Relaxed structures: I41/amd Sn(110) on I4/mmm ZrH2(101)

6 cells of Sn(110) on 8 of ZrH2(101), with [1-1-1] along [3-1-3]; the film is strained by +2.8% and −2.0% in the plane and +0.0% along its normal. The learned potential PET-MAD placed the film on the substrate, for up to three pairs of terminations. DFT then relaxed up to 6 Å on each side of the interface, with the rest of the substrate held and the rest of the film rigid, and the same atoms of each slab alone.

The interface (H64Sn36Zr32), relaxed in r2SCAN+rVV10:
132
Lattice="-6.2946 5.9639 0 -7.0255 -5.9639 0 0 0 35.84" pbc="T T F"
H -6.095 -4.475 6.902
H -10.908 -1.493 6.902
H -7.578 -1.493 6.902
H -4.248 -1.493 6.902
H -9.06 1.489 6.902
H -5.73 1.489 6.902
H -2.4 1.489 6.902
H -7.212 4.471 6.902
Zr -7.729 -3.468 7.767
Zr -4.399 -3.468 7.767
Zr -12.541 -0.486 7.767
Zr -9.211 -0.486 7.767
Zr -5.881 -0.486 7.767
Zr -2.551 -0.486 7.767
Zr -7.363 2.496 7.767
Zr -4.033 2.496 7.767
H -9.409 -2.429 8.427
H -6.079 -2.429 8.427
H -10.891 0.552 8.427
H -7.561 0.552 8.427
H -4.231 0.552 8.427
H -0.901 0.552 8.427
H -9.043 3.534 8.427
H -5.713 3.534 8.427
H -7.955 -3.33 9.796
H -4.625 -3.33 9.796
H -12.767 -0.348 9.796
H -9.437 -0.348 9.796
H -6.107 -0.348 9.796
H -2.777 -0.348 9.796
H -7.589 2.634 9.796
H -4.259 2.634 9.796
Zr -9.627 -2.292 10.553
Zr -6.298 -2.292 10.553
Zr -2.967 -2.292 10.553
Zr -11.11 0.69 10.553
Zr -7.78 0.69 10.553
Zr -4.45 0.69 10.553
Zr -1.12 0.69 10.553
Zr -5.932 3.672 10.553
H -6.479 -4.243 11.235
H -11.291 -1.261 11.235
H -7.961 -1.261 11.235
H -4.631 -1.261 11.235
H -9.444 1.721 11.235
H -6.114 1.721 11.235
H -2.784 1.721 11.235
H -7.596 4.703 11.235
H -9.809 -2.176 12.62
H -6.467 -2.161 12.627
H -3.153 -2.15 12.617
H -11.306 0.824 12.608
H -7.974 0.805 12.617
H -4.623 0.813 12.625
H -1.291 0.826 12.624
H -6.13 3.792 12.608
Zr -6.668 -4.095 13.335
Zr -11.498 -1.127 13.274
Zr -8.144 -1.148 13.315
Zr -4.81 -1.123 13.343
Zr -1.499 -1.109 13.314
Zr -6.313 1.839 13.29
Zr -2.954 1.84 13.331
Zr -9.651 1.872 13.286
H -4.99 -3.076 14.048
H -13.135 -0.101 14
H -9.799 -0.114 13.953
H -7.96 2.871 13.968
H -4.615 2.863 13.981
H -8.315 -3.089 14.086
H -6.467 -0.112 14.058
H -3.137 -0.101 14.085
H -6.768 -3.988 15.411
H -8.238 -1.09 15.377
H -11.588 -1.044 15.359
H -4.906 -1.039 15.416
H -1.589 -1.001 15.394
H -6.401 1.905 15.361
H -3.05 1.897 15.397
H -9.74 1.97 15.381
Zr -9.895 -0.014 16.001
Zr -4.727 2.948 16.025
Zr -8.029 2.986 16.047
Zr -13.208 0.017 16.102
Zr -8.447 -3.011 16.249
Zr -5.087 -2.976 16.18
Zr -6.591 -0.033 16.16
Zr -3.247 -0.023 16.257
H -8.223 1.005 16.421
H -10.112 -1.966 16.503
H -4.927 1.013 16.633
H -6.314 3.972 16.563
H -6.753 -1.983 16.701
H -3.349 -2.023 16.75
H -11.474 0.971 16.697
H -1.532 0.981 16.732
Sn -6.334 -4.039 18.686
Sn -9.052 -1.009 18.711
Sn -4.866 -1.048 18.684
Sn -8.028 1.943 18.75
Sn -3.373 2.012 18.67
Sn -7.004 4.915 18.689
Sn -5.331 3.274 20.528
Sn -11.083 0.251 20.605
Sn -3.498 -2.7 20.74
Sn -6.6 0.251 20.667
Sn -7.892 -2.736 20.77
Sn -2.209 0.299 20.769
Sn -6.96 -5.502 22.777
Sn -10.159 -2.53 22.786
Sn -5.657 -2.525 22.813
Sn -8.888 0.46 22.765
Sn -4.37 0.456 22.816
Sn -7.549 3.464 22.774
Sn -8.551 -4.006 24.864
Sn -11.699 -1.024 24.864
Sn -7.258 -1.024 24.864
Sn -2.818 -1.024 24.864
Sn -10.406 1.958 24.864
Sn -5.966 1.958 24.864
Sn -6.338 -4.027 26.95
Sn -9.485 -1.045 26.95
Sn -5.045 -1.045 26.95
Sn -8.193 1.937 26.95
Sn -3.752 1.937 26.95
Sn -6.9 4.919 26.95
Sn -7.879 -2.504 28.977
Sn -3.439 -2.504 28.977
Sn -11.026 0.478 28.977
Sn -6.586 0.478 28.977
Sn -2.146 0.478 28.977
Sn -5.293 3.46 28.977

The strained slab of I41/amd Sn(110) alone (Sn36), relaxed in r2SCAN+rVV10:
36
Lattice="-6.2946 5.9639 0 -7.0255 -5.9639 0 0 0 24" pbc="T T F"
Sn -5.877 -3.787 6.824
Sn -9.025 -0.805 6.823
Sn -4.585 -0.806 6.822
Sn -7.731 2.175 6.822
Sn -3.291 2.177 6.821
Sn -6.437 5.158 6.822
Sn -7.974 -3.018 8.767
Sn -11.121 -0.036 8.768
Sn -6.681 -0.037 8.767
Sn -2.241 -0.036 8.764
Sn -9.828 2.946 8.768
Sn -5.388 2.945 8.766
Sn -6.873 -5.339 10.937
Sn -10.02 -2.356 10.937
Sn -5.579 -2.356 10.937
Sn -8.726 0.626 10.937
Sn -4.285 0.626 10.936
Sn -7.433 3.608 10.937
Sn -8.773 -4.221 13.006
Sn -11.92 -1.239 13.006
Sn -7.48 -1.239 13.006
Sn -3.04 -1.239 13.006
Sn -10.627 1.743 13.006
Sn -6.187 1.743 13.006
Sn -6.559 -4.242 15.092
Sn -9.707 -1.26 15.092
Sn -5.267 -1.26 15.092
Sn -8.414 1.722 15.092
Sn -3.974 1.722 15.092
Sn -7.121 4.704 15.092
Sn -8.1 -2.719 17.119
Sn -3.66 -2.719 17.119
Sn -11.248 0.263 17.119
Sn -6.808 0.263 17.119
Sn -2.368 0.263 17.119
Sn -5.515 3.245 17.119
